Relaxed structures from a DFT study of a free-standing 0.44 nm diameter [110] nanowire of Ta (Im-3m); 4 atoms per repeat

They can include metastable forms, forms that only their symmetry keeps from distorting, and reference structures, such as a clean host or a free molecule. Many lattices were held, and may come from another functional.

A wire (4 Ta atoms), relaxed in PBEsol:
4
Lattice="4.6793 0 0 0 13.9 0 0 -6.95 12.0378" pbc="T F F"
Ta 2.34 2.626 5.169
Ta 0 4.324 5.169
Ta 0 2.626 6.869
Ta 2.34 4.324 6.869

A wire (4 Ta atoms, net moment 0.7 μB), relaxed in r2SCAN:
4
Lattice="4.6793 0 0 0 13.9 0 0 -6.95 12.0378" pbc="T F F"
Ta 2.34 2.623 5.166
Ta 0 4.327 5.166
Ta 0 2.623 6.871
Ta 2.34 4.327 6.871

A wire (4 Ta atoms), relaxed in r2SCAN:
4
Lattice="4.6793 0 0 0 13.9 0 0 -6.95 12.0378" pbc="T F F"
Ta 2.34 2.626 5.17
Ta 0 4.324 5.17
Ta 0 2.626 6.868
Ta 2.34 4.324 6.868
